Relaxed surfaces of Sc6Ti2O13 (Amm2)

Miller indices refer to the conventional cell with roughly a = 13.2 Å, b = 3.9 Å, c = 10.1 Å. A slab's termination, or an adsorbate's site, needn't be the most stable one. Unless it was free, the lattice is the bulk crystal's, which may come from another functional.

A (011) slab (39 O, 18 Sc and 6 Ti atoms), relaxed in LDA with the first 21 atoms held:
63
Lattice="5.4192 0 0 0 13.1313 0 0 0 24.4175" pbc="T T F"
O 4.957 6.566 11.063
O 5.245 3.407 11.173
O 5.245 9.725 11.173
O 0.447 0 11.41
Ti 0.886 4.982 11.578
Ti 0.886 8.149 11.578
Sc 1.354 1.865 11.757
Sc 1.354 11.266 11.757
O 1.918 6.566 11.972
O 2.245 3.945 12.097
O 2.245 9.186 12.097
O 3.11 1.409 12.427
O 3.11 11.722 12.427
Sc 3.786 6.566 12.686
Sc 4.023 3.117 12.776
Sc 4.023 10.014 12.776
Sc 4.46 0 12.943
O 5.099 5.035 13.187
O 5.099 8.097 13.187
O 0.118 1.835 13.355
O 0.118 11.296 13.355
O 1.618 3.472 7.589
O 1.077 6.566 7.645
O 1.618 9.66 7.589
O 3.425 6.566 7.673
O 1.81 0 7.796
Sc 2.608 1.764 8.156
Ti 2.283 5.088 8.172
Ti 2.283 8.044 8.172
Sc 2.608 11.367 8.156
O 4.477 1.535 8.658
O 4.477 11.596 8.658
O 3.93 4.521 8.838
O 3.93 8.61 8.838
Sc 4.984 6.566 8.971
Sc 0.034 3.245 9.151
Sc 0.034 9.886 9.151
Sc 0.329 0 9.306
O 1.473 1.797 9.716
O 1.163 5.035 9.658
O 1.163 8.096 9.658
O 1.473 11.334 9.716
O 3.528 6.566 14.639
O 3.823 3.346 14.766
O 3.823 9.785 14.766
O 4.438 0 14.986
Ti 4.86 4.968 15.256
Ti 4.86 8.163 15.256
Sc 5.349 1.874 15.421
Sc 5.349 11.257 15.421
O 0.477 6.566 15.661
O 0.781 3.913 15.814
O 0.781 9.218 15.814
O 1.676 1.394 16.081
O 1.676 11.737 16.081
Sc 2.428 6.566 16.199
Sc 2.69 3.078 16.361
Sc 2.69 10.054 16.361
Sc 3.109 0 16.469
O 3.546 5 16.664
O 3.546 8.132 16.664
O 4.047 1.776 16.962
O 4.047 11.355 16.962

A (010) slab (78 O, 36 Sc and 12 Ti atoms), relaxed in LDA:
126
Lattice="10.1249 0 0 0 13.1313 0 0 0 24.5687" pbc="T T F"
O 0.709 6.566 7.131
O 9.699 1.437 7.209
O 9.699 11.694 7.209
O 2.211 0 7.442
O 2.849 3.5 7.358
O 2.849 9.631 7.358
Sc 8.231 0 7.545
O 7.148 1.734 7.458
Sc 1.44 1.878 7.469
Sc 8.601 3.094 7.511
O 7.654 4.996 7.531
O 3.106 6.566 7.518
Sc 8.895 6.566 7.532
O 7.654 8.136 7.531
Sc 8.601 10.037 7.511
Sc 1.44 11.254 7.469
O 7.148 11.397 7.458
O 0.329 4.007 7.553
O 0.329 9.124 7.553
Ti 1.849 5.01 7.676
Ti 1.849 8.121 7.676
Sc 3.115 0 9.296
O 4.554 1.42 9.297
Sc 6.466 1.848 9.34
O 1.949 1.864 9.345
Sc 3.609 3.137 9.295
O 5.512 3.947 9.309
Ti 6.998 4.974 9.303
Ti 6.998 8.158 9.303
O 5.512 9.185 9.309
Sc 3.609 9.994 9.295
O 1.949 11.268 9.345
Sc 6.466 11.283 9.34
O 4.554 11.711 9.297
O 7.512 0 9.42
O 8.099 3.328 9.409
Sc 3.884 6.566 9.351
O 5.899 6.566 9.371
O 8.482 6.566 9.413
O 8.099 9.803 9.409
O 2.416 5.032 9.457
O 2.416 8.099 9.457
O 2.384 0 11.26
O 9.661 1.399 11.32
O 7.041 1.814 11.326
Sc 1.414 1.864 11.312
Sc 8.675 3.095 11.345
O 3.054 3.384 11.278
O 7.566 5.019 11.309
O 0.832 6.566 11.341
O 3.38 6.566 11.303
Sc 8.967 6.566 11.349
O 7.566 8.112 11.309
O 3.054 9.747 11.278
Sc 8.675 10.037 11.345
Sc 1.414 11.267 11.312
O 7.041 11.317 11.326
O 9.661 11.732 11.32
Sc 8.207 0 11.363
O 0.455 3.938 11.384
Ti 1.915 4.966 11.408
Ti 1.915 8.166 11.408
O 0.455 9.193 11.384
Sc 3.145 0 13.206
O 4.599 1.399 13.249
O 1.979 1.814 13.242
Sc 3.612 3.095 13.224
O 5.518 3.938 13.184
Ti 6.977 4.966 13.161
Sc 3.904 6.566 13.22
O 5.895 6.566 13.228
Ti 6.977 8.166 13.161
O 5.518 9.193 13.184
Sc 3.612 10.037 13.224
O 1.979 11.317 13.242
O 4.599 11.732 13.249
O 7.446 0 13.308
Sc 6.476 1.864 13.257
O 8.116 3.384 13.291
O 2.504 5.019 13.26
O 8.442 6.566 13.265
O 2.504 8.112 13.26
O 8.116 9.747 13.291
Sc 6.476 11.267 13.257
O 2.45 0 15.148
O 7.478 5.032 15.112
O 7.478 8.099 15.112
Sc 1.403 1.848 15.228
O 7.011 1.864 15.224
O 3.036 3.328 15.16
O 0.837 6.566 15.198
O 3.42 6.566 15.156
Sc 8.946 6.566 15.218
O 3.036 9.803 15.16
Sc 1.403 11.283 15.228
O 7.011 11.268 15.224
Sc 8.177 0 15.273
O 9.616 1.42 15.272
Sc 8.672 3.137 15.273
O 0.45 3.947 15.26
Ti 1.936 4.974 15.266
Ti 1.936 8.158 15.266
O 0.45 9.185 15.26
Sc 8.672 9.994 15.273
O 9.616 11.711 15.272
Ti 6.912 5.01 16.893
Ti 6.912 8.121 16.893
Sc 3.169 0 17.024
O 5.392 4.007 17.016
O 2.592 4.996 17.037
Sc 3.832 6.566 17.037
O 2.592 8.136 17.037
O 5.392 9.124 17.016
O 7.273 0 17.127
O 2.086 1.734 17.11
Sc 6.503 1.878 17.1
Sc 3.539 3.094 17.057
O 8.168 6.566 17.051
Sc 3.539 10.037 17.057
Sc 6.503 11.254 17.1
O 2.086 11.397 17.11
O 7.912 3.5 17.21
O 7.912 9.631 17.21
O 4.636 1.437 17.36
O 5.771 6.566 17.438
O 4.636 11.694 17.36

A (100) slab (26 O, 12 Sc and 4 Ti atoms), relaxed in LDA with the first 16 atoms held:
42
Lattice="3.8675 0 0 0 10.1249 0 0 0 28.0313" pbc="T T F"
O 0 3.081 12.181
Sc 1.934 3.665 12.15
O 1.934 8.144 12.181
Sc 0 8.728 12.15
O 0 0.483 12.607
O 1.934 5.545 12.607
Sc 0 1.927 14.016
O 1.934 2.695 14.016
Sc 1.934 6.99 14.016
O 0 7.757 14.016
O 0 0.483 15.425
O 1.934 5.545 15.425
O 0 3.081 15.851
Sc 1.934 3.665 15.881
O 1.934 8.144 15.851
Sc 0 8.728 15.881
O 0 9.127 7.358
O 1.934 1.605 7.732
Sc 0 0.853 7.876
Ti 0 8.289 8.92
O 1.934 7.77 8.995
O 0 2.649 9.091
Ti 1.934 2.968 9.169
O 0 9.933 9.755
O 1.934 4.554 9.996
O 0 7.195 10.631
O 1.934 1.982 10.7
Sc 1.934 6.553 10.781
Sc 0 1.47 10.955
Sc 1.934 6.532 17.077
Sc 0 1.49 17.25
O 0 7.045 17.331
O 1.934 2.133 17.401
O 0 9.616 18.035
O 1.934 4.871 18.276
O 1.934 7.711 18.94
Ti 0 8.031 18.862
O 0 2.707 19.036
Ti 1.934 3.227 19.111
Sc 1.934 5.915 20.155
O 0 6.668 20.299
O 1.934 4.064 20.674

A (302) slab (52 O, 24 Sc and 8 Ti atoms), relaxed in LDA with the first 31 atoms held:
84
Lattice="3.8675 0 0 1.9337 20.077 0 0 0 28.1104" pbc="T T F"
Ti 1.934 4.722 11.746
O 1.934 17.357 11.897
Sc 3.867 2.214 12.042
O 1.934 2.834 12.195
O 1.934 10.171 12.339
Sc 1.934 8.107 12.578
O 3.867 0.357 12.695
Ti 3.867 10.624 12.661
O 3.867 12.403 12.829
O 3.867 8.496 12.915
Sc 3.867 14.384 13.447
O 1.934 5.145 13.482
O 3.867 16.449 13.537
Sc 1.934 16.871 13.942
O 1.934 14.625 14.038
O 3.867 2.602 14.072
Sc 1.934 3.063 14.431
O 3.867 10.424 14.582
Sc 3.867 0.528 14.706
O 1.934 8.168 14.656
O 1.934 18.591 14.827
Ti 3.867 8.552 15.057
O 1.934 1.109 15.208
Sc 1.934 6.043 15.353
O 3.867 6.663 15.507
O 3.867 14 15.65
Sc 3.867 11.936 15.89
O 1.934 4.187 16.006
Ti 1.934 14.453 15.972
O 1.934 16.232 16.14
O 1.934 12.326 16.226
O 1.934 14.921 7.355
Sc 3.867 15.313 7.889
O 3.867 2.825 8.039
O 1.934 0.654 8.142
O 1.934 11.098 8.165
Sc 1.934 12.957 8.285
Ti 3.867 1.119 8.498
O 3.867 13.532 8.695
Sc 3.867 18.72 8.806
O 1.934 19.123 8.872
O 3.867 6.429 9.034
Sc 3.867 4.353 9.243
O 3.867 16.73 9.184
Ti 1.934 6.808 9.51
O 1.934 4.714 9.647
O 1.934 8.502 9.777
Sc 1.934 10.513 9.973
O 3.867 1.282 10.268
O 1.934 12.65 10.291
O 3.867 10.801 10.717
Sc 3.867 12.973 10.74
O 3.867 18.871 10.773
Sc 1.934 19.337 11.118
O 1.934 6.569 11.334
Sc 3.867 16.765 11.348
O 3.867 4.353 11.362
O 3.867 14.784 11.49
Sc 1.934 18.121 16.735
O 3.867 8.99 16.813
O 3.867 0.167 16.864
Sc 1.934 0.559 17.225
O 3.867 18.4 17.307
O 1.934 6.356 17.45
Sc 3.868 6.986 17.799
O 1.934 14.372 17.816
Sc 1.934 4.307 17.967
O 3.867 12.073 18.011
O 1.934 2.234 18.253
Ti 1.934 12.458 18.488
O 3.867 4.752 18.56
Sc 3.867 9.904 18.67
O 1.934 10.597 18.917
O 1.934 17.651 18.907
Ti 3.867 17.995 19.111
O 3.867 8.105 19.296
Sc 1.934 15.342 19.481
O 3.867 19.754 19.596
O 3.867 16.15 19.761
O 1.934 13.392 19.989
Sc 1.934 1.669 20.097
O 1.934 3.963 20.371
Sc 3.867 4.076 20.421
O 3.867 2.113 20.615
